Relaxed structures from a DFT study of interstitial O at the coincidence interface of tetragonal WSi2(110) with Si-terminated 3C-SiC(111)

They can include metastable forms and reference structures, such as a clean host or a free molecule. Learned potentials proposed many of the starting structures, and made any amorphous part.

A slab (C36Si84W24, net moment 8.7 μB), relaxed in r2SCAN with the first 30 atoms held:
144
Lattice="9.0288 0 0 4.4595 7.8506 0 0 0 34.72" pbc="T T F"
Si 7.448 2.585 14.011
Si 13.433 7.814 14.011
Si 4.469 2.589 14.061
Si 10.497 2.604 14.068
Si 5.922 5.197 14.061
Si 11.966 5.221 14.061
Si 8.931 5.202 14.188
Si 7.412 7.81 14.188
Si 10.431 7.822 14.177
C 8.975 1.719 14.557
C 4.418 4.321 14.622
C 2.96 1.752 14.811
C 5.986 1.759 14.758
C 7.391 4.272 14.752
C 10.493 4.323 14.811
C 5.844 6.931 14.752
C 8.92 6.942 14.765
C 11.994 6.95 14.758
Si 8.912 1.682 16.43
Si 4.374 4.296 16.503
Si 4.36 1.635 16.777
W 6.633 2.964 16.818
Si 11.082 5.598 16.777
W 4.332 6.918 16.818
Si 2.108 0.339 16.876
Si 6.671 0.378 16.922
W 2.113 2.98 16.853
Si 8.843 4.28 16.876
Si 6.616 5.601 16.881
W 8.863 6.908 16.993
Si 4.46 2.591 6.5
Si 7.47 2.596 6.519
Si 10.482 2.596 6.517
Si 5.953 5.215 6.507
Si 8.958 5.214 6.513
Si 11.963 5.213 6.5
Si 7.436 7.828 6.513
Si 10.44 7.827 6.509
Si 13.454 7.827 6.519
C 2.962 1.72 7.138
C 5.965 1.719 7.133
C 8.979 1.72 7.138
C 4.445 4.337 7.112
C 7.456 4.34 7.141
C 10.465 4.34 7.138
C 5.935 6.954 7.141
C 8.941 6.954 7.144
C 11.948 6.952 7.133
Si 2.961 1.717 9.036
Si 5.96 1.715 9.031
Si 8.976 1.719 9.037
Si 4.443 4.336 9.01
Si 7.455 4.34 9.039
Si 10.463 4.34 9.036
Si 11.943 6.949 9.031
Si 5.934 6.952 9.039
Si 8.938 6.952 9.043
C 5.944 3.463 9.648
C 4.426 6.072 9.648
C 1.459 0.846 9.667
C 4.463 0.838 9.685
C 7.467 0.841 9.655
C 2.947 3.465 9.654
C 8.964 3.465 9.667
C 7.441 6.081 9.689
C 10.44 6.08 9.685
Si 7.463 0.839 11.543
Si 2.946 3.465 11.542
Si 5.946 3.46 11.534
Si 4.424 6.075 11.534
Si 1.458 0.847 11.559
Si 4.459 0.829 11.589
Si 8.964 3.464 11.559
Si 7.442 6.081 11.593
Si 10.431 6.082 11.589
C 7.451 2.586 12.139
C 13.436 7.815 12.139
C 4.448 2.577 12.179
C 10.484 2.597 12.177
C 5.932 5.203 12.176
C 11.945 5.209 12.179
C 10.436 7.824 12.243
C 8.94 5.187 12.251
C 7.405 7.826 12.251
Si 10.027 2.331 19.028
Si 3.221 3.625 19.024
W 3.254 1.014 19.135
W 7.769 1.017 19.143
Si 5.502 2.343 19.058
Si 7.74 3.605 19.079
W 5.478 4.939 19.119
W 9.995 4.943 19.135
Si 7.726 6.247 19.144
Si 12.262 6.242 19.058
Si 5.436 7.564 19.079
Si 9.984 7.561 19.142
Si 2.134 0.367 21.36
Si 6.658 0.371 21.359
Si 4.369 1.669 21.362
Si 8.889 1.669 21.368
W 2.11 2.979 21.376
W 6.622 2.979 21.38
Si 4.361 4.289 21.355
Si 8.88 4.289 21.36
Si 6.589 5.586 21.36
Si 11.116 5.591 21.362
W 4.339 6.902 21.38
W 8.853 6.904 21.399
W 3.252 1.017 23.637
W 7.769 1.018 23.638
Si 5.503 2.327 23.639
Si 10.02 2.328 23.639
Si 3.23 3.631 23.636
Si 7.745 3.631 23.638
W 5.48 4.941 23.638
W 9.997 4.941 23.637
Si 7.73 6.25 23.646
Si 12.248 6.252 23.639
Si 5.46 7.557 23.638
Si 9.978 7.558 23.646
Si 2.136 0.367 25.93
Si 6.651 0.367 25.933
Si 4.369 1.667 25.93
Si 8.884 1.667 25.93
W 2.11 2.979 25.886
W 6.624 2.979 25.886
Si 4.365 4.292 25.93
Si 8.88 4.292 25.93
Si 6.597 5.591 25.931
Si 11.113 5.592 25.93
W 4.339 6.905 25.886
W 8.854 6.904 25.886
W 3.253 1.017 28.064
W 7.768 1.017 28.064
W 5.482 4.942 28.064
W 9.997 4.942 28.064
Si 5.538 2.347 28.22
Si 10.052 2.347 28.22
Si 3.197 3.612 28.22
Si 7.712 3.612 28.22
Si 7.767 6.272 28.22
Si 12.282 6.272 28.22
Si 5.427 7.538 28.22
Si 9.942 7.538 28.221

A slab (C36Si84W24, net moment 6.7 μB), relaxed in r2SCAN with the first 30 atoms held:
144
Lattice="9.0288 0 0 4.4595 7.8506 0 0 0 34.72" pbc="T T F"
Si 7.448 2.585 14.011
Si 13.433 7.814 14.011
Si 4.469 2.589 14.061
Si 10.497 2.604 14.068
Si 5.922 5.197 14.061
Si 11.966 5.221 14.061
Si 8.931 5.202 14.188
Si 7.412 7.81 14.188
Si 10.431 7.822 14.177
C 8.975 1.719 14.557
C 4.418 4.321 14.622
C 2.96 1.752 14.811
C 5.986 1.759 14.758
C 7.391 4.272 14.752
C 10.493 4.323 14.811
C 5.844 6.931 14.752
C 8.92 6.942 14.765
C 11.994 6.95 14.758
Si 8.912 1.682 16.43
Si 4.374 4.296 16.503
Si 4.36 1.635 16.777
W 6.633 2.964 16.818
Si 11.082 5.598 16.777
W 4.332 6.918 16.818
Si 2.108 0.339 16.876
Si 6.671 0.378 16.922
W 2.113 2.98 16.853
Si 8.843 4.28 16.876
Si 6.616 5.601 16.881
W 8.863 6.908 16.993
Si 4.461 2.59 6.5
Si 7.471 2.596 6.519
Si 10.483 2.596 6.516
Si 5.954 5.214 6.505
Si 8.958 5.214 6.514
Si 11.963 5.212 6.5
Si 7.438 7.826 6.513
Si 10.441 7.826 6.507
Si 13.455 7.826 6.519
C 2.962 1.719 7.138
C 5.966 1.718 7.132
C 8.98 1.72 7.138
C 4.446 4.337 7.112
C 7.457 4.34 7.141
C 10.465 4.34 7.138
C 5.936 6.953 7.141
C 8.942 6.954 7.145
C 11.949 6.951 7.132
Si 2.961 1.717 9.035
Si 5.96 1.715 9.031
Si 8.977 1.719 9.037
Si 4.443 4.335 9.009
Si 7.455 4.34 9.04
Si 10.463 4.34 9.035
Si 11.943 6.949 9.031
Si 5.935 6.952 9.039
Si 8.939 6.952 9.043
C 5.945 3.463 9.648
C 4.426 6.072 9.648
C 1.46 0.846 9.667
C 4.463 0.838 9.685
C 7.468 0.84 9.654
C 2.947 3.465 9.654
C 8.964 3.464 9.667
C 7.442 6.081 9.688
C 10.441 6.08 9.685
Si 7.463 0.838 11.543
Si 2.947 3.464 11.542
Si 5.946 3.46 11.534
Si 4.424 6.075 11.534
Si 1.459 0.846 11.559
Si 4.46 0.829 11.589
Si 8.964 3.464 11.559
Si 7.443 6.081 11.593
Si 10.431 6.082 11.589
C 7.451 2.586 12.139
C 13.436 7.815 12.139
C 4.448 2.577 12.179
C 10.484 2.597 12.178
C 5.933 5.202 12.176
C 11.945 5.208 12.179
C 10.437 7.824 12.244
C 8.941 5.187 12.251
C 7.405 7.825 12.251
Si 10.026 2.333 19.027
Si 3.221 3.626 19.024
W 3.253 1.015 19.135
W 7.768 1.018 19.143
Si 5.502 2.344 19.058
Si 7.739 3.606 19.079
W 5.477 4.94 19.119
W 9.995 4.944 19.135
Si 7.726 6.248 19.144
Si 12.261 6.243 19.058
Si 5.435 7.566 19.079
Si 9.983 7.562 19.142
Si 2.132 0.369 21.36
Si 6.657 0.373 21.359
Si 4.368 1.671 21.362
Si 8.888 1.672 21.368
W 2.109 2.981 21.376
W 6.621 2.982 21.38
Si 4.36 4.291 21.355
Si 8.879 4.291 21.36
Si 6.588 5.588 21.36
Si 11.114 5.593 21.362
W 4.338 6.904 21.38
W 8.852 6.906 21.399
W 3.25 1.02 23.637
W 7.767 1.02 23.638
Si 5.502 2.33 23.639
Si 10.019 2.331 23.639
Si 3.228 3.634 23.636
Si 7.743 3.634 23.638
W 5.478 4.943 23.638
W 9.995 4.944 23.637
Si 7.728 6.253 23.646
Si 12.246 6.255 23.639
Si 5.459 7.559 23.638
Si 9.976 7.561 23.646
Si 2.134 0.37 25.93
Si 6.649 0.371 25.933
Si 4.367 1.67 25.93
Si 8.882 1.67 25.93
W 2.108 2.983 25.886
W 6.622 2.983 25.886
Si 4.363 4.295 25.93
Si 8.878 4.295 25.93
Si 6.595 5.594 25.931
Si 11.111 5.595 25.93
W 4.338 6.908 25.886
W 8.852 6.908 25.886
W 3.25 1.021 28.064
W 7.765 1.021 28.064
W 5.479 4.946 28.064
W 9.994 4.946 28.064
Si 5.535 2.351 28.22
Si 10.05 2.351 28.22
Si 3.195 3.616 28.22
Si 7.709 3.616 28.221
Si 7.765 6.276 28.22
Si 12.28 6.276 28.22
Si 5.424 7.541 28.221
Si 9.939 7.541 28.221
